Relaxed structures: Pnma GdScO3(100) on P21/c LaTaO4(100)

1 cell of GdScO3(100) on 1 of LaTaO4(100), with [001] along [010]; the film is strained by +2.0% and −1.4% in the plane and −0.2% along its normal. The learned potential PET-MAD placed the film on the substrate, for up to three pairs of terminations. DFT then relaxed up to 6 Å on each side of the interface, with the rest of the substrate held and the rest of the film rigid, and the same atoms of each slab alone.

The interface (14 Gd, 12 La, 90 O, 14 Sc and 12 Ta atoms), relaxed in r2SCAN+rVV10:
142
Lattice="5.5612 0 0 0 7.7989 0 0 0 56" pbc="T T F"
O 0.044 1.826 7.542
O 2.738 5.723 7.542
O 2.841 1.549 7.858
O 5.502 5.449 7.858
La 4.105 3.585 8.154
La 4.237 7.484 8.162
Ta 1.314 1.712 8.969
Ta 1.468 5.61 8.97
O 1.811 3.674 9.063
O 0.972 7.573 9.06
O 5.115 2.254 9.991
O 3.227 6.155 9.992
O 2.341 1.475 10.701
O 0.441 5.376 10.703
O 4.637 0.027 11.592
Ta 4.073 1.917 11.611
O 3.706 3.927 11.593
Ta 4.27 5.817 11.612
La 1.271 0.104 12.921
O 5.506 2.197 12.872
La 1.509 4.004 12.921
O 2.836 6.096 12.872
O 2.873 1.884 13.214
O 5.469 5.783 13.214
O 0.092 0.253 14.965
O 2.689 4.153 14.965
La 4.052 2.033 15.258
O 0.056 3.839 15.307
La 4.29 5.932 15.258
O 2.725 7.739 15.307
Ta 1.301 0.177 16.57
O 1.86 2.111 16.575
Ta 1.479 4.077 16.57
O 0.921 6.011 16.575
O 5.09 0.714 17.419
O 3.252 4.613 17.419
O 0.471 3.814 18.226
O 2.31 7.713 18.226
Ta 4.082 0.451 19.076
O 3.702 2.416 19.07
Ta 4.26 4.35 19.076
O 4.64 6.316 19.07
O 5.506 0.688 20.339
O 2.836 4.587 20.339
La 1.509 2.494 20.387
La 1.271 6.394 20.387
O 2.873 0.375 20.68
O 5.469 4.274 20.68
O 2.689 2.643 22.431
O 0.092 6.543 22.431
La 4.052 0.524 22.724
La 4.29 4.423 22.724
O 0.056 2.33 22.773
O 2.725 6.23 22.773
Ta 1.49 2.58 24.045
Ta 1.288 6.48 24.03
O 1.833 0.6 24.076
O 0.937 4.498 24.073
O 5.1 6.884 24.903
O 3.149 2.98 25.052
O 0.421 2.329 25.661
O 2.338 6.23 25.654
O 3.848 0.756 26.589
O 4.51 4.627 26.616
Ta 4.286 2.66 26.746
Ta 4.141 6.57 26.661
La 1.51 0.729 27.389
La 1.386 4.676 27.372
O 0.146 6.704 27.666
O 2.804 2.804 28.009
O 2.94 6.522 28.139
O 5.531 2.564 28.162
O 1.566 0.644 29.717
O 1.469 4.834 29.675
Gd 2.331 2.759 30.339
O 4.689 6.674 30.416
Gd 2.543 6.611 30.648
Sc 5.329 0.756 30.735
Sc 5.311 4.787 30.768
O 0.237 2.77 31.005
O 3.491 4.275 31.619
O 3.548 1.32 31.673
O 0.659 0.415 32.463
O 0.669 5.145 32.461
O 3.13 6.666 33.056
Gd 5.172 2.746 33.186
Sc 2.466 0.786 33.413
Sc 2.462 4.748 33.429
O 1.802 2.768 33.729
Gd 5.29 6.675 33.84
O 4.127 1.286 34.596
O 4.13 4.234 34.587
O 1.361 0.272 35.187
O 1.36 5.258 35.186
Gd 2.557 2.764 35.969
O 4.513 6.664 36.013
Sc 5.233 0.816 36.317
Sc 5.233 4.713 36.317
O 0.392 2.764 36.621
Gd 2.348 6.664 36.665
O 3.545 1.359 37.449
O 3.544 4.169 37.449
O 0.765 0.271 38.05
O 0.762 5.256 38.052
Gd 5.129 2.764 38.834
O 3.172 6.664 38.877
Sc 2.453 0.814 39.182
Sc 2.453 4.714 39.181
O 1.733 2.764 39.486
Gd 5.338 6.664 39.53
O 4.14 1.361 40.313
O 4.142 4.169 40.313
O 1.361 0.272 40.916
O 1.36 5.258 40.914
Gd 2.557 2.764 41.698
O 4.513 6.664 41.742
Sc 5.233 0.816 42.046
Sc 5.233 4.713 42.046
O 0.392 2.764 42.35
Gd 2.348 6.664 42.394
O 3.545 1.359 43.177
O 3.544 4.169 43.178
O 0.784 0.29 43.742
O 0.785 5.24 43.74
Gd 5.144 2.765 44.514
O 3.158 6.665 44.656
Sc 2.431 0.838 44.901
Sc 2.432 4.691 44.901
Gd 5.386 6.663 45.247
O 1.717 2.765 45.267
O 4.201 1.301 45.913
O 4.205 4.232 45.909
O 1.281 0.292 46.586
O 1.282 5.238 46.585
Gd 2.35 2.764 47.542
O 4.701 6.665 47.481
Sc 5.042 0.934 47.666
Sc 5.042 4.596 47.665
Gd 2.566 6.664 47.811
O 0.274 2.765 48.109
O 3.219 0.958 48.511
O 3.218 4.57 48.508

The strained slab of Pnma GdScO3(100) alone (14 Gd, 42 O and 14 Sc atoms), relaxed in r2SCAN+rVV10:
70
Lattice="5.5612 0 0 0 7.7989 0 0 0 32" pbc="T T F"
O 1.668 0.675 6.617
O 1.668 4.87 6.617
O 4.638 6.672 7.049
Gd 2.342 2.772 7.308
Sc 5.42 0.701 7.473
Sc 5.42 4.843 7.474
O 0.169 2.772 7.618
Gd 2.536 6.672 7.643
O 3.635 1.315 8.571
O 3.635 4.229 8.571
O 0.734 0.355 9.227
O 0.733 5.187 9.228
Gd 5.103 2.772 9.904
O 3.176 6.671 9.931
Sc 2.49 0.801 10.268
Sc 2.49 4.743 10.268
O 1.787 2.772 10.467
Gd 5.337 6.671 10.655
O 4.142 1.328 11.427
O 4.141 4.215 11.427
O 1.376 0.279 12.007
O 1.375 5.266 12.005
Gd 2.572 2.772 12.789
O 4.528 6.671 12.833
Sc 5.247 0.823 13.137
Sc 5.248 4.721 13.137
O 0.406 2.772 13.441
Gd 2.363 6.671 13.484
O 3.559 1.367 14.268
O 3.559 4.176 14.268
O 0.78 0.278 14.87
O 0.777 5.264 14.871
Gd 5.144 2.772 15.653
O 3.187 6.671 15.697
Sc 2.467 0.822 16.002
Sc 2.467 4.722 16
O 1.748 2.772 16.305
Gd 5.353 6.671 16.349
O 4.155 1.368 17.133
O 4.157 4.176 17.132
O 1.376 0.279 17.735
O 1.375 5.266 17.734
Gd 2.572 2.772 18.517
O 4.528 6.671 18.561
Sc 5.247 0.823 18.865
Sc 5.248 4.721 18.866
O 0.406 2.772 19.169
Gd 2.363 6.671 19.213
O 3.559 1.367 19.997
O 3.559 4.176 19.997
O 0.799 0.298 20.561
O 0.8 5.247 20.56
Gd 5.159 2.772 21.333
O 3.173 6.673 21.475
Sc 2.445 0.845 21.721
Sc 2.446 4.698 21.72
O 1.732 2.773 22.087
Gd 5.401 6.67 22.066
O 4.215 1.309 22.732
O 4.22 4.239 22.728
O 1.296 0.299 23.405
O 1.296 5.246 23.405
O 4.715 6.673 24.3
Gd 2.365 2.771 24.362
Sc 5.057 0.941 24.485
Sc 5.057 4.603 24.485
Gd 2.581 6.672 24.63
O 0.289 2.773 24.929
O 3.234 0.965 25.33
O 3.233 4.577 25.328
